Relaxed structures: P63/m Ba4Ta2O9(0001) on P21/c Ba2TiO4(010)

2 cells of Ba4Ta2O9(0001) on 1 of Ba2TiO4(010), with [11-20] along [100]; the film is strained by +3.1% and −2.9% in the plane and −0.1% along its normal. The learned potential PET-MAD placed the film on the substrate, for up to three pairs of terminations. DFT then relaxed up to 6 Å on each side of the interface, with the rest of the substrate held and the rest of the film rigid, and the same atoms of each slab alone.

The interface (44 Ba, 94 O, 12 Ta and 10 Ti atoms), relaxed in r2SCAN+rVV10:
160
Lattice="6.0955 0 0 -0.6258 10.4784 0 0 0 57.6" pbc="T T F"
O 0.385 10.224 7.081
Ba 1.242 2.204 7.156
O 2.533 4.056 8.334
Ba 1.255 6.391 8.272
O 4.889 5.83 8.485
O 5.377 2.823 8.576
Ti 0.965 9.762 8.694
O 2.451 8.732 8.925
Ti 4.248 4.24 9
O 2.009 0.936 9.394
Ba 4.633 0.496 9.624
O -0.347 9.038 9.735
O 1.385 5.982 10.72
Ba 4.061 7.257 10.681
Ba 1.417 3.168 10.814
O 4.082 4.382 10.794
Ba 0.886 9.657 12.041
O 5.98 1.44 12.132
O 3.537 9.712 12.179
Ti 1.098 6.106 12.489
O 3.047 1.958 12.596
O -0.314 7.197 12.834
Ti 4.459 0.866 12.941
O 0.792 4.468 13.246
O 2.63 6.692 13.287
Ba 4.205 4.447 13.423
O 0.733 9.768 14.545
Ba 1.254 2.08 14.625
Ba 4.216 8.399 14.632
O 4.737 0.71 14.712
Ba 1.265 6.032 15.834
O 2.839 3.786 15.97
O 4.678 6.011 16.011
Ti 1.011 9.612 16.316
O 5.784 3.281 16.423
O 2.423 8.521 16.66
Ti 4.372 4.373 16.768
O 1.943 0.772 17.073
O -0.521 9.025 17.114
Ba 4.626 0.793 17.25
O 1.376 5.949 18.372
Ba 1.481 3.159 18.452
O 4.094 4.529 18.538
Ba 3.989 7.319 18.459
Ba 0.844 9.686 19.66
O 5.991 1.453 19.796
O 3.527 9.707 19.838
Ti 1.098 6.106 20.143
O 3.047 1.958 20.25
O -0.298 7.214 20.468
Ti 4.461 0.868 20.609
O 0.787 4.48 20.922
Ba 4.223 4.417 21.032
O 2.616 6.667 20.976
O 0.827 9.766 22.224
Ba 1.268 2.018 22.306
Ba 4.205 8.419 22.29
O 4.764 0.748 22.376
O 2.947 3.775 23.412
Ba 1.351 5.915 23.4
O 4.836 5.988 23.562
Ti 1.02 9.548 24.002
O 5.824 3.301 24.317
Ti 4.373 4.416 24.343
O 2.265 8.236 24.295
O 5.46 9.145 24.626
O 2.081 0.695 24.711
Ba 4.696 0.834 25.084
O 3.707 4.776 25.961
Ba 4.096 7.516 26.13
Ba 1.605 2.951 26.172
O 5.739 2.078 27.771
O 4.285 9.845 27.753
O 2.945 1.488 27.918
O 2.357 7.431 27.995
O 1.511 4.558 28.097
O 5.63 6.764 28.059
Ba 0.944 9.681 28.269
Ba 4.336 4.429 28.441
Ta 4.575 0.943 28.753
Ta 1.175 6.251 28.856
O 6.037 0.45 30.206
O 4.286 2.464 30.259
Ba 1.377 2.774 30.274
O 2.671 5.742 30.305
O 0.862 7.75 30.314
Ba 4.125 7.992 30.276
O 2.815 10.42 30.269
O 0.058 5.199 30.367
Ta 4.572 0.987 31.763
Ta 1.216 6.226 31.798
Ba 4.35 4.449 32.225
Ba 0.99 9.688 32.225
O 2.947 1.443 32.634
O 5.767 2.209 32.582
O 5.682 6.682 32.634
O 2.406 7.448 32.582
O 1.726 4.64 32.658
O 4.461 9.879 32.658
Ba 1.429 2.721 34.392
Ba 4.164 7.96 34.392
O 1.132 0.803 36.13
O -0.087 4.004 36.144
O 3.867 6.043 36.13
O 2.648 9.243 36.144
O 3.196 3.228 36.197
O -0.165 8.467 36.197
Ba 4.608 0.991 36.557
Ba 1.248 6.23 36.557
Ta 4.374 4.451 37.008
Ta 1.013 9.69 37.008
O 2.767 0.257 38.495
Ba 1.459 2.679 38.493
O 4.733 2.945 38.493
O 2.904 4.942 38.495
O 5.502 5.496 38.495
Ba 4.194 7.918 38.493
O 1.372 8.184 38.493
O -0.456 10.181 38.495
Ta 4.377 4.447 39.981
Ta 1.017 9.687 39.981
Ba 4.609 0.989 40.43
Ba 1.249 6.228 40.43
O 3.198 3.227 40.793
O -0.082 4 40.842
O -0.163 8.466 40.793
O 2.653 9.24 40.842
O 1.137 0.797 40.863
O 3.871 6.037 40.863
Ba 1.432 2.719 42.595
Ba 4.167 7.958 42.595
O 1.726 4.641 44.327
O 4.461 9.88 44.327
O 2.947 1.442 44.353
O 5.767 2.21 44.406
O 5.681 6.681 44.353
O 2.406 7.449 44.406
Ba 4.352 4.449 44.761
Ba 0.991 9.688 44.761
Ta 4.583 0.989 45.212
Ta 1.223 6.228 45.212
Ba 4.147 7.993 46.603
O -0.024 0.433 46.665
O 4.272 2.467 46.705
O 0.06 5.19 46.695
O 2.631 5.799 46.749
O 0.824 7.75 46.71
O 2.838 10.386 46.669
Ba 1.376 2.775 46.844
Ta 4.624 0.946 48.183
Ta 1.118 6.228 48.205
Ba 0.982 9.865 48.56
Ba 4.258 4.229 48.711
O 5.868 2.074 48.934
O 3.045 1.492 48.995
O 1.677 4.682 49.033
O 5.481 6.574 49.028
O 4.408 9.733 49.052
O 2.127 7.543 49.212
Ba 4.11 7.884 50.506

The strained slab of P63/m Ba4Ta2O9(0001) alone (24 Ba, 54 O and 12 Ta atoms), relaxed in r2SCAN+rVV10:
90
Lattice="6.0955 0 0 -0.6258 10.4784 0 0 0 38.4" pbc="T T F"
Ba 1.357 2.644 7.19
O 5.489 2.318 8.489
O 1.68 4.503 8.641
O 4.423 9.934 8.642
O 2.76 1.346 8.651
O -0.324 6.731 8.704
O 2.496 7.336 8.759
Ba 0.906 9.475 9.022
Ba 4.342 4.627 9.165
Ta 4.486 0.991 9.482
Ta 1.262 6.192 9.514
O 6 0.565 10.938
Ba 4.107 8.016 10.868
O 4.19 2.514 10.98
O 0.108 5.156 11.03
O 2.711 5.684 11.029
O 0.907 7.712 11
O 2.796 10.436 10.988
Ba 1.421 2.768 11.113
Ta 4.586 0.993 12.473
Ta 1.221 6.237 12.496
Ba 4.354 4.456 12.933
Ba 0.994 9.695 12.933
O 2.951 1.449 13.342
O 5.77 2.215 13.29
O 5.686 6.688 13.342
O 2.41 7.454 13.29
O 1.73 4.646 13.366
O 4.465 9.885 13.366
Ba 1.433 2.727 15.1
Ba 4.168 7.966 15.1
O 1.136 0.81 16.838
O 3.871 6.049 16.838
O 3.2 3.234 16.905
O -0.083 4.01 16.852
O -0.161 8.473 16.905
O 2.652 9.249 16.852
Ba 4.612 0.997 17.265
Ba 1.251 6.236 17.265
Ta 4.378 4.457 17.716
Ta 1.017 9.697 17.716
O 2.771 0.263 19.203
Ba 1.463 2.685 19.201
O 4.737 2.951 19.201
O 2.908 4.948 19.203
O 5.506 5.502 19.203
Ba 4.198 7.925 19.201
O 1.376 8.19 19.201
O -0.452 10.187 19.203
Ta 4.381 4.454 20.689
Ta 1.021 9.693 20.689
Ba 4.613 0.995 21.138
Ba 1.252 6.234 21.138
O 3.202 3.233 21.501
O -0.159 8.472 21.501
O 1.14 0.804 21.571
O -0.078 4.007 21.55
O 3.875 6.043 21.571
O 2.657 9.246 21.55
Ba 1.436 2.725 23.303
Ba 4.171 7.965 23.303
O 1.73 4.647 25.035
O 4.465 9.886 25.035
O 2.95 1.448 25.061
O 5.771 2.216 25.114
O 5.685 6.687 25.061
O 2.41 7.455 25.114
Ba 4.356 4.455 25.469
Ba 0.995 9.694 25.469
Ta 4.587 0.995 25.92
Ta 1.226 6.235 25.92
Ba 4.151 7.999 27.311
O -0.02 0.44 27.373
O 4.276 2.474 27.413
O 0.064 5.196 27.403
O 0.828 7.756 27.418
O 2.842 10.392 27.377
O 2.635 5.806 27.457
Ba 1.38 2.781 27.552
Ta 4.628 0.952 28.891
Ta 1.122 6.234 28.913
Ba 0.985 9.871 29.268
Ba 4.261 4.235 29.419
O 5.872 2.081 29.642
O 3.049 1.498 29.703
O 1.68 4.688 29.741
O 5.485 6.58 29.736
O 4.412 9.74 29.76
O 2.131 7.549 29.92
Ba 4.114 7.89 31.214
